Relaxed structures from a DFT study of P on C's site next to a vacancy of C in SiC (P63mc)

They can include metastable forms and reference structures, such as a clean host or a free molecule. Learned potentials proposed many of the starting structures, and made any amorphous part.

A periodic cell (C198PSi200, charge -1), relaxed in HSE06:
399
Lattice="15.3638 0 0 -7.6819 13.3055 0 0 0 20.1123" pbc="T T T"
Si 6.144 0.001 -0.001
Si 9.218 0 -0.001
Si 7.681 2.662 0.001
Si 6.146 5.323 0.001
Si 9.218 5.323 0.003
Si 4.611 7.984 -0.001
Si 7.682 7.983 0.002
Si 10.753 7.984 0.002
Si -3.075 10.645 0
Si 0 10.645 0.001
Si 3.074 10.643 -0.001
C 6.147 -0.001 1.884
C -1.532 2.657 1.869
C 1.547 2.66 1.867
C 4.617 2.661 1.879
C 7.686 2.66 1.886
C 10.755 2.66 1.876
C -3.072 5.321 1.878
C 0.006 5.324 1.873
C 3.08 5.322 1.879
C 6.151 5.321 1.887
C 9.223 5.32 1.889
C -4.607 7.98 1.887
C -1.537 7.984 1.88
C 1.542 7.984 1.88
C 4.614 7.981 1.885
C 7.686 7.98 1.888
C -6.143 10.64 1.883
C -3.072 10.643 1.885
C 0.001 10.643 1.885
C 3.076 10.641 1.882
C 6.149 10.64 1.882
C -4.606 13.301 1.876
C 1.537 13.303 1.882
C 4.611 13.297 1.872
C 7.686 13.295 1.867
Si 0.013 1.764 2.482
Si 3.084 1.769 2.498
Si 6.152 1.773 2.515
Si 9.222 1.771 2.514
Si 12.289 1.766 2.492
Si -1.533 4.435 2.494
Si 1.543 4.434 2.498
Si 4.615 4.434 2.513
Si 7.689 4.433 2.519
Si 10.761 4.431 2.517
Si -3.069 7.092 2.516
Si 0.003 7.101 2.5
Si 3.077 7.095 2.512
Si 6.15 7.094 2.517
Si 9.223 7.092 2.52
Si -4.607 9.753 2.517
Si -1.535 9.756 2.513
Si 1.539 9.757 2.512
Si 4.613 9.755 2.514
Si 7.685 9.754 2.515
Si -6.142 12.413 2.508
Si -3.07 12.416 2.512
Si 0.002 12.417 2.513
Si 3.074 12.415 2.509
Si 6.149 12.415 2.507
C 0.027 1.756 4.354
C 3.097 1.764 4.383
C 6.158 1.772 4.406
C 9.227 1.768 4.401
C 12.29 1.757 4.366
C -1.524 4.431 4.374
C 1.547 4.433 4.386
C 4.619 4.432 4.405
C 7.693 4.43 4.411
C 10.768 4.426 4.408
C -3.064 7.087 4.406
C 0.006 7.108 4.383
C 3.078 7.094 4.404
C 6.152 7.092 4.408
C 9.227 7.087 4.412
C -4.604 9.748 4.409
C -1.534 9.756 4.402
C 1.54 9.757 4.402
C 4.613 9.753 4.404
C 7.687 9.75 4.406
C -6.137 12.409 4.398
C -3.067 12.413 4.402
C 0.002 12.415 4.402
C 3.073 12.411 4.395
C 6.151 12.412 4.397
Si 13.839 2.635 4.941
Si 1.561 2.645 4.976
Si 10.772 2.649 5.03
Si 4.623 2.657 5.024
Si 7.699 2.655 5.034
Si -3.055 5.305 5.037
Si 0.006 5.338 4.982
Si 3.08 5.319 5.023
Si 6.158 5.318 5.031
Si 9.236 5.311 5.039
Si -4.598 7.971 5.036
Si -1.532 7.982 5.024
Si 1.541 7.985 5.022
Si 4.616 7.98 5.028
Si 7.691 7.976 5.032
Si -6.14 10.637 5.03
Si -3.069 10.64 5.027
Si 0.002 10.642 5.026
Si 3.076 10.643 5.026
Si 6.151 10.641 5.027
Si -7.674 13.3 5.015
Si -4.602 13.299 5.02
Si -1.531 13.302 5.027
Si 1.54 13.3 5.025
Si 4.609 13.299 5.016
C -1.496 2.609 6.763
C 1.577 2.644 6.855
C 10.783 2.637 6.907
C 4.626 2.658 6.912
C 7.707 2.655 6.921
C -3.039 5.297 6.92
C 0.012 5.349 6.857
C 3.082 5.32 6.913
C 6.161 5.316 6.917
C 9.244 5.306 6.925
C -4.594 7.963 6.923
C -1.528 7.985 6.908
C 1.542 7.986 6.909
C 4.617 7.979 6.914
C 7.694 7.972 6.917
C -6.14 10.633 6.915
C -3.069 10.641 6.912
C 0 10.642 6.91
C 3.075 10.64 6.91
C 6.15 10.638 6.91
C -7.674 13.296 6.899
C -4.603 13.301 6.906
C -1.533 13.302 6.912
C 1.534 13.294 6.907
C 4.603 13.295 6.891
Si 0.009 3.539 7.298
Si 1.538 0.88 7.526
Si 4.614 0.883 7.54
Si 7.69 0.879 7.544
Si 10.754 0.872 7.549
Si 13.821 0.881 7.531
Si 3.086 3.543 7.529
Si 6.169 3.541 7.544
Si 12.391 3.472 7.542
Si -1.528 6.213 7.546
Si 1.544 6.213 7.531
Si 4.624 6.205 7.543
Si 7.707 6.196 7.549
Si -3.066 8.867 7.545
Si 0.003 8.872 7.543
Si 3.08 8.871 7.541
Si 6.157 8.865 7.543
Si 9.232 8.857 7.547
Si -4.607 11.526 7.54
Si -1.535 11.529 7.543
Si 1.536 11.526 7.543
Si 4.613 11.531 7.541
Si 7.684 11.53 7.542
Si 9.268 3.527 7.555
Si 10.794 6.176 7.562
C 10.697 0.797 9.431
C 1.542 0.858 9.423
C 4.603 0.885 9.433
C 7.673 0.877 9.438
C 13.745 0.908 9.384
P -0.188 3.505 9.445
C 3.095 3.548 9.428
C 6.177 3.543 9.437
C 4.626 6.204 9.435
C 7.714 6.191 9.441
C -1.521 6.308 9.439
C 1.571 6.255 9.431
C -3.078 8.889 9.437
C 0.006 8.887 9.438
C 3.087 8.877 9.433
C 6.159 8.861 9.434
C 9.23 8.86 9.438
C -4.611 11.526 9.431
C -1.542 11.533 9.436
C 1.521 11.507 9.436
C 4.602 11.511 9.432
C 7.674 11.547 9.431
C 9.291 3.52 9.451
C 10.81 6.169 9.454
Si 13.02 2.95 9.898
Si 15.289 0.056 10.031
Si 6.144 10.645 10.049
Si 4.601 13.299 10.034
Si 6.139 0 10.058
Si 1.653 2.571 10.117
Si 7.719 2.649 10.063
Si 4.636 2.657 10.056
Si -2.967 5.286 10.138
Si 3.083 5.328 10.056
Si 6.168 5.318 10.057
Si 9.266 5.297 10.065
Si 0.008 5.531 10.12
Si -4.59 7.962 10.062
Si -1.543 8.034 10.066
Si 1.553 8.019 10.057
Si 4.619 7.983 10.054
Si 7.696 7.972 10.056
Si -0.006 10.646 10.06
Si 3.073 10.646 10.055
Si 9.208 10.65 10.052
Si -3.081 10.651 10.058
Si -4.612 13.288 10.052
Si 1.51 13.27 10.062
Si 10.779 2.525 10.156
C 3.06 0.007 11.94
C 6.132 0.003 11.947
C 12.272 0.009 11.937
C 15.333 0.025 11.923
C 4.598 2.664 11.944
C 13.73 2.71 11.937
C 3.069 5.329 11.941
C 6.145 5.323 11.944
C 1.533 7.997 11.947
C 4.608 7.986 11.941
C 7.681 7.985 11.944
C 3.066 10.649 11.943
C -3.083 10.655 11.946
C -0.01 10.65 11.948
C 6.138 10.65 11.938
C 9.204 10.66 11.939
C 10.692 2.641 12.034
C 1.531 2.662 11.97
C 7.668 2.659 11.951
C 9.218 5.323 11.952
C -3.088 5.379 12.024
C -0.01 5.363 11.982
C -4.617 7.999 11.95
C -1.544 8.007 11.958
C 1.515 13.3 11.954
Si -0.085 1.813 12.518
Si 3.064 1.774 12.589
Si 6.134 1.778 12.573
Si 9.184 1.764 12.611
Si 12.269 1.788 12.592
Si -1.57 4.443 12.587
Si 4.606 4.439 12.57
Si 7.682 4.435 12.574
Si 10.75 4.436 12.593
Si 1.526 4.45 12.572
Si -3.084 7.126 12.604
Si -0.009 7.129 12.601
Si 3.069 7.105 12.57
Si 6.145 7.099 12.569
Si 9.218 7.099 12.573
Si -4.624 9.771 12.569
Si -1.546 9.772 12.581
Si 1.531 9.77 12.575
Si 4.604 9.764 12.567
Si 7.673 9.765 12.565
Si -6.175 12.441 12.556
Si -3.087 12.425 12.573
Si -0.013 12.42 12.579
Si 3.064 12.427 12.57
Si 6.125 12.434 12.558
C -0.021 1.789 14.439
C 3.066 1.778 14.472
C 6.134 1.778 14.467
C 9.192 1.767 14.497
C 12.272 1.771 14.489
C 1.529 4.445 14.463
C 4.603 4.44 14.463
C 7.677 4.436 14.469
C 10.748 4.439 14.485
C -1.541 4.453 14.485
C -3.079 7.123 14.494
C -0.007 7.116 14.485
C 3.067 7.103 14.463
C 6.141 7.1 14.463
C 9.215 7.101 14.468
C -4.62 9.769 14.464
C -1.545 9.77 14.473
C 1.529 9.765 14.468
C 4.602 9.761 14.461
C 7.674 9.762 14.46
C -6.16 12.43 14.453
C -3.084 12.425 14.465
C -0.013 12.421 14.471
C 3.061 12.422 14.467
C 6.133 12.424 14.456
Si 3.06 0.004 15.082
Si 6.135 0.004 15.087
Si 12.28 0.004 15.088
Si 15.348 0.016 15.066
Si 1.517 2.665 15.07
Si 4.601 2.666 15.086
Si 7.668 2.663 15.096
Si 10.74 2.66 15.094
Si 13.812 2.67 15.078
Si -3.079 5.336 15.092
Si -0.009 5.333 15.09
Si 3.066 5.328 15.082
Si 6.142 5.325 15.083
Si 9.214 5.326 15.09
Si -4.618 7.997 15.094
Si -1.545 8 15.102
Si 1.533 7.994 15.091
Si 4.605 7.988 15.081
Si 7.678 7.988 15.082
Si -3.083 10.653 15.086
Si -0.008 10.651 15.09
Si 3.067 10.651 15.083
Si 6.139 10.652 15.077
Si 9.207 10.656 15.077
Si 1.524 13.303 15.096
C 3.066 0.002 16.968
C 6.139 0.003 16.973
C 15.356 0.006 16.959
C 1.528 2.665 16.961
C 4.604 2.665 16.971
C 7.672 2.665 16.98
C 10.745 2.664 16.98
C 13.821 2.666 16.97
C -0.001 5.33 16.975
C 3.07 5.327 16.968
C 6.142 5.326 16.971
C 9.212 5.327 16.976
C 12.285 5.33 16.979
C -1.539 7.992 16.984
C 1.536 7.989 16.975
C 4.607 7.986 16.969
C 7.678 7.987 16.97
C 10.746 7.991 16.978
C -3.079 10.649 16.973
C -0.004 10.647 16.976
C 3.069 10.646 16.971
C 6.141 10.647 16.965
C 9.212 10.65 16.966
C 1.53 13.303 16.98
C 4.603 13.304 16.974
Si 1.528 0.891 17.589
Si 4.603 0.89 17.597
Si 7.677 0.889 17.602
Si 10.75 0.888 17.601
Si 13.821 0.891 17.592
Si -0.006 3.552 17.593
Si 3.066 3.551 17.591
Si 6.14 3.553 17.602
Si 9.212 3.552 17.603
Si 12.285 3.552 17.597
Si -1.541 6.214 17.601
Si 1.535 6.214 17.598
Si 4.607 6.213 17.597
Si 7.678 6.213 17.601
Si 10.749 6.214 17.602
Si -3.079 8.875 17.603
Si -0.002 8.875 17.604
Si 3.072 8.874 17.599
Si 6.143 8.874 17.596
Si 9.212 8.876 17.6
Si -4.616 11.535 17.597
Si -1.541 11.534 17.601
Si 1.534 11.532 17.603
Si 4.606 11.532 17.597
Si 7.676 11.537 17.59
C 1.535 0.887 19.481
C 4.607 0.888 19.488
C 7.68 0.888 19.493
C 10.753 0.886 19.491
C 13.826 0.886 19.483
C 0 3.55 19.483
C 12.289 3.55 19.488
C 3.074 3.55 19.482
C 6.145 3.551 19.492
C 9.215 3.551 19.493
C -1.537 6.211 19.491
C 1.539 6.212 19.488
C 4.611 6.211 19.489
C 7.681 6.211 19.493
C 10.752 6.212 19.493
C -3.076 8.872 19.493
C 0.001 8.872 19.494
C 3.075 8.871 19.49
C 6.146 8.87 19.489
C 9.216 8.872 19.492
C -4.612 11.531 19.488
C -1.538 11.532 19.492
C 1.536 11.53 19.493
C 4.609 11.528 19.488
C 7.681 11.53 19.482
Si 3.071 0 20.105
Si -1.537 2.661 20.101
Si 1.538 2.662 20.098
Si 4.61 2.663 20.107
Si 10.753 2.662 20.108
Si 0.002 5.324 20.103
Si 3.075 5.323 20.106
Si 12.289 5.323 20.108
Si -1.538 7.985 20.11
Si 1.539 7.985 20.109
Si 6.146 10.643 20.109
Si 9.216 10.644 20.11
Si 4.609 13.302 20.104
Si 7.681 13.302 20.099

A periodic cell (C198PSi200, charge +2, net moment 1 μB), relaxed in DD-r2SCAN (15.1% exact exchange):
399
Lattice="15.3472 0 0 -7.6736 13.291 0 0 0 20.0951" pbc="T T T"
Si 4.605 2.663 -0.001
Si 3.068 5.321 -0.002
Si 4.603 7.988 -0.002
Si 7.674 7.977 -0.001
Si 6.145 10.627 0.002
C 0.044 0.018 1.88
C 3.069 0.009 1.88
C 6.104 0.001 1.88
C -1.528 2.655 1.885
C 1.546 2.671 1.883
C 4.611 2.666 1.885
C 7.667 2.674 1.884
C 10.773 2.686 1.883
C -3.063 5.32 1.881
C 0.001 5.312 1.88
C 3.073 5.336 1.884
C 6.124 5.348 1.884
C 9.209 5.32 1.885
C -1.55 7.954 1.877
C 1.526 7.961 1.865
C 7.672 7.983 1.886
C 10.738 7.973 1.884
C 4.567 8.062 1.889
C -6.131 10.64 1.884
C -3.081 10.632 1.881
C -0.057 10.591 1.861
C 6.181 10.656 1.886
P 1.637 13.165 1.872
C 4.684 13.284 1.884
Si 0.018 1.785 2.517
Si 3.074 1.781 2.516
Si 6.134 1.777 2.526
Si 12.293 1.774 2.532
Si -1.534 4.429 2.516
Si 1.541 4.439 2.515
Si 4.602 4.441 2.516
Si 7.662 4.463 2.519
Si 10.759 4.457 2.516
Si -3.08 7.08 2.515
Si -0.023 7.072 2.516
Si 3.07 7.102 2.52
Si 6.132 7.125 2.523
Si 9.206 7.091 2.517
Si -4.61 9.741 2.517
Si -1.584 9.7 2.516
Si 1.421 9.684 2.498
Si 7.7 9.745 2.523
Si -6.121 12.411 2.517
Si -3.102 12.406 2.516
Si 6.224 12.427 2.518
Si 9.234 1.95 2.591
Si 4.674 9.83 2.594
Si 3.424 12.143 2.644
Si -0.191 12.293 2.591
C 0.008 1.776 4.405
C 3.074 1.775 4.404
C 6.144 1.772 4.411
C 9.215 1.792 4.439
C 12.283 1.769 4.415
C -1.532 4.431 4.404
C 1.539 4.435 4.403
C 4.607 4.434 4.404
C 7.673 4.435 4.405
C 10.748 4.433 4.406
C -3.069 7.087 4.403
C 0.002 7.091 4.4
C 3.075 7.094 4.404
C 6.14 7.095 4.407
C 9.209 7.089 4.405
C -4.601 9.745 4.404
C -1.535 9.74 4.401
C 7.684 9.749 4.409
C 1.554 9.76 4.372
C -6.13 12.407 4.406
C -3.07 12.405 4.405
C -0.022 12.392 4.437
C 6.159 12.409 4.408
C 4.625 9.746 4.45
C 3.11 12.383 4.464
Si 0.018 0.008 5.036
Si 3.071 0.005 5.033
Si -1.524 2.662 5.033
Si 1.541 2.663 5.029
Si 4.604 2.663 5.031
Si 7.666 2.671 5.049
Si -3.065 5.318 5.032
Si 0.004 5.314 5.029
Si 3.072 5.316 5.029
Si 6.139 5.32 5.031
Si 9.211 5.32 5.031
Si -4.603 7.974 5.03
Si -1.537 7.968 5.032
Si 1.542 7.964 5.023
Si 4.612 7.964 5.046
Si 7.679 7.977 5.034
Si -6.129 10.636 5.033
Si -3.072 10.632 5.031
Si -0.008 10.623 5.043
Si 1.541 13.289 5.026
Si 6.121 0.007 5.052
Si 12.313 0.008 5.062
Si 10.76 2.67 5.053
Si 3.087 10.618 5.077
Si 6.167 10.642 5.052
C 0.007 0.003 6.915
C 3.074 0.003 6.912
C 6.138 0.002 6.921
C 12.29 0.002 6.928
C -1.529 2.66 6.913
C 1.539 2.661 6.91
C 4.607 2.661 6.911
C 7.674 2.661 6.919
C 10.75 2.661 6.922
C -3.067 5.316 6.911
C 0.002 5.318 6.908
C 3.073 5.319 6.909
C 6.141 5.318 6.91
C 9.211 5.317 6.91
C -4.602 7.975 6.909
C -1.533 7.973 6.91
C 1.537 7.979 6.902
C 4.607 7.973 6.919
C 7.676 7.976 6.912
C -6.134 10.635 6.912
C -3.066 10.633 6.909
C 0.006 10.625 6.912
C 3.07 10.623 6.933
C 6.147 10.636 6.922
C 1.539 13.288 6.904
Si 1.541 0.89 7.544
Si 4.603 0.891 7.547
Si 7.675 0.888 7.543
Si 10.749 0.887 7.546
Si 0.005 3.546 7.542
Si 3.072 3.546 7.542
Si 6.138 3.548 7.546
Si 9.211 3.548 7.546
Si 12.285 3.547 7.548
Si -1.533 6.201 7.541
Si 1.537 6.201 7.538
Si 4.607 6.2 7.546
Si 7.676 6.203 7.542
Si 10.746 6.203 7.541
Si -3.069 8.86 7.541
Si 0 8.854 7.544
Si 6.144 8.86 7.547
Si 9.212 8.862 7.542
Si -4.601 11.521 7.542
Si -1.535 11.517 7.543
Si 1.535 11.517 7.548
Si 7.683 11.523 7.549
Si 13.824 0.891 7.552
Si 3.072 8.852 7.554
Si 4.612 11.518 7.553
C 1.537 0.888 9.43
C 4.605 0.888 9.431
C 7.676 0.886 9.428
C 10.744 0.885 9.43
C 13.817 0.888 9.435
C 0.003 3.545 9.428
C 3.071 3.546 9.428
C 6.139 3.546 9.43
C 9.21 3.545 9.43
C 12.281 3.545 9.432
C -1.533 6.202 9.427
C 1.536 6.203 9.425
C 4.606 6.202 9.43
C 7.675 6.203 9.429
C 10.744 6.203 9.428
C -3.069 8.86 9.426
C 0.001 8.859 9.428
C 3.07 8.857 9.435
C 6.14 8.861 9.431
C 9.21 8.862 9.429
C -4.602 11.52 9.428
C -1.533 11.518 9.427
C 1.535 11.519 9.43
C 4.606 11.518 9.434
C 7.677 11.521 9.433
Si 6.139 0 10.048
Si 7.675 2.66 10.049
Si -3.068 5.317 10.05
Si 0.001 5.316 10.049
Si 3.07 5.316 10.05
Si 9.21 5.318 10.05
Si -4.604 7.974 10.049
Si -1.535 7.973 10.048
Si -3.07 10.632 10.048
Si -0.001 10.631 10.049
Si 0.004 0.002 10.054
Si 3.07 0.001 10.051
Si 9.209 0.001 10.05
Si 12.281 0.001 10.051
Si -1.531 2.66 10.053
Si 1.537 2.66 10.051
Si 4.604 2.66 10.051
Si 10.745 2.659 10.05
Si 6.14 5.317 10.051
Si 1.534 7.972 10.051
Si 4.607 7.972 10.052
Si 7.676 7.975 10.051
Si -6.136 10.633 10.051
Si 3.07 10.631 10.051
Si 6.143 10.632 10.052
C 0.002 0.001 11.935
C 3.069 0.001 11.932
C 6.138 0 11.929
C 9.208 0 11.931
C 12.279 0 11.933
C -1.534 2.658 11.934
C 1.535 2.659 11.933
C 4.603 2.659 11.933
C 7.673 2.659 11.931
C 10.744 2.658 11.932
C -3.069 5.317 11.931
C 0 5.316 11.931
C 3.069 5.316 11.932
C 6.138 5.317 11.933
C 9.208 5.317 11.931
C -4.605 7.974 11.932
C -1.536 7.973 11.929
C 1.533 7.972 11.932
C 4.605 7.973 11.933
C 7.674 7.975 11.934
C -6.139 10.633 11.934
C -3.072 10.632 11.929
C -0.002 10.631 11.929
C 3.069 10.632 11.932
C 6.14 10.633 11.933
Si 0.001 1.773 12.561
Si 3.069 1.773 12.56
Si 6.137 1.773 12.556
Si 9.208 1.774 12.554
Si 12.279 1.773 12.558
Si -1.535 4.43 12.559
Si 1.534 4.43 12.559
Si 4.604 4.431 12.559
Si 7.673 4.432 12.557
Si 10.742 4.432 12.556
Si -3.072 7.088 12.558
Si -0.003 7.087 12.556
Si 3.069 7.087 12.558
Si 6.14 7.088 12.559
Si 9.208 7.089 12.559
Si -4.606 9.746 12.558
Si -1.539 9.744 12.552
Si 1.533 9.744 12.553
Si 4.606 9.745 12.555
Si 7.674 9.747 12.561
Si -6.138 12.405 12.56
Si -3.072 12.404 12.555
Si -0.002 12.405 12.552
Si 3.07 12.405 12.553
Si 6.141 12.404 12.557
C 6.137 1.773 14.446
C 9.206 1.774 14.445
C 12.277 1.771 14.449
C -1.537 4.429 14.449
C 7.671 4.434 14.447
C 10.741 4.433 14.445
C -3.074 7.087 14.448
C -0.005 7.086 14.447
C 3.068 7.088 14.449
C -4.609 9.745 14.449
C -1.544 9.743 14.44
C 1.531 9.744 14.443
C 4.605 9.745 14.445
C -3.074 12.403 14.444
C -0.003 12.404 14.443
C 3.068 12.404 14.445
C 6.141 12.403 14.448
C 0 1.772 14.451
C 3.068 1.772 14.45
C 1.534 4.431 14.45
C 4.603 4.431 14.45
C 6.138 7.088 14.45
C 9.205 7.089 14.45
C 7.671 9.747 14.453
C -6.14 12.404 14.451
Si 9.205 0.002 15.05
Si -0.012 10.627 15.045
Si 3.07 10.628 15.045
Si 0.001 0 15.067
Si 3.067 0 15.066
Si 6.131 -0.001 15.054
Si -1.535 2.658 15.066
Si 1.534 2.659 15.068
Si 4.602 2.659 15.066
Si 7.67 2.664 15.057
Si 10.742 2.663 15.056
Si -0.003 5.314 15.066
Si 3.068 5.316 15.067
Si 6.136 5.317 15.068
Si 9.206 5.318 15.066
Si 12.275 5.316 15.065
Si -1.541 7.972 15.062
Si 1.529 7.97 15.057
Si 4.604 7.972 15.061
Si 7.672 7.975 15.069
Si 10.739 7.974 15.067
Si -3.076 10.631 15.062
Si 6.137 10.633 15.066
Si 9.206 10.633 15.068
Si 4.608 13.287 15.056
C 9.205 0.002 16.947
C 7.67 2.667 16.943
C 10.742 2.665 16.94
C -1.544 7.97 16.949
C 1.525 7.969 16.946
C -3.078 10.631 16.949
C -0.02 10.623 16.929
C 3.066 10.624 16.935
C -1.546 13.289 16.939
C 4.61 13.283 16.947
C 0 0 16.954
C 3.067 0 16.953
C 1.534 2.66 16.954
C 4.603 2.66 16.954
C 13.81 2.655 16.954
C -0.005 5.313 16.952
C 3.068 5.318 16.955
C 6.136 5.32 16.957
C 9.205 5.317 16.954
C 12.274 5.316 16.952
C 4.603 7.974 16.951
C 7.67 7.976 16.956
C 10.737 7.974 16.954
C 6.133 10.633 16.961
C 9.203 10.633 16.955
Si 7.649 0.899 17.538
Si 10.763 0.899 17.537
Si 3.062 8.845 17.546
Si 1.515 11.497 17.503
Si 1.535 0.889 17.578
Si 4.597 0.889 17.575
Si 13.817 0.885 17.577
Si -0.001 3.542 17.579
Si 3.068 3.546 17.581
Si 6.134 3.55 17.579
Si 9.207 3.547 17.572
Si 12.279 3.546 17.575
Si -1.539 6.198 17.575
Si 1.529 6.194 17.574
Si 4.601 6.204 17.582
Si 7.671 6.204 17.581
Si 10.74 6.202 17.579
Si -3.077 8.859 17.576
Si -0.013 8.852 17.564
Si 6.138 8.86 17.58
Si 9.205 8.861 17.581
Si -4.611 11.52 17.577
Si -1.549 11.519 17.563
Si 4.596 11.513 17.564
Si 7.672 11.521 17.581
C 7.649 0.899 19.434
C 10.77 0.896 19.427
C 1.494 11.49 19.396
C 1.537 0.891 19.469
C 4.603 0.89 19.471
C 13.813 0.878 19.472
C -0.002 3.539 19.472
C 3.072 3.55 19.475
C 9.209 3.544 19.47
C 12.279 3.542 19.471
C 6.139 3.551 19.475
C -1.539 6.197 19.468
C 1.528 6.194 19.467
C 4.6 6.216 19.48
C 7.672 6.206 19.475
C 10.741 6.202 19.473
C 3.052 8.836 19.454
C -3.077 8.859 19.47
C -0.013 8.852 19.462
C 6.134 8.865 19.476
C 9.204 8.863 19.475
C -4.612 11.522 19.471
C -1.552 11.519 19.46
C 4.575 11.501 19.505
C 7.665 11.523 19.475
Si 9.208 0 19.818
Si 3.006 10.598 19.942
Si 0.01 0.005 20.091
Si 3.067 0.004 20.09
Si 1.538 2.662 20.093
Si 7.675 2.669 20.084
Si 10.745 2.668 20.083
Si 13.813 2.655 20.093
Si -0.006 5.309 20.088
Si 6.136 5.327 20.092
Si 9.207 5.321 20.092
Si 12.275 5.316 20.09
Si -1.551 7.963 20.085
Si 1.512 7.955 20.072
Si 10.736 7.973 20.093
Si -3.086 10.629 20.087
Si -0.042 10.618 20.06
Si 9.205 10.634 20.093
Si -1.548 13.287 20.081
Si 4.613 13.288 20.091
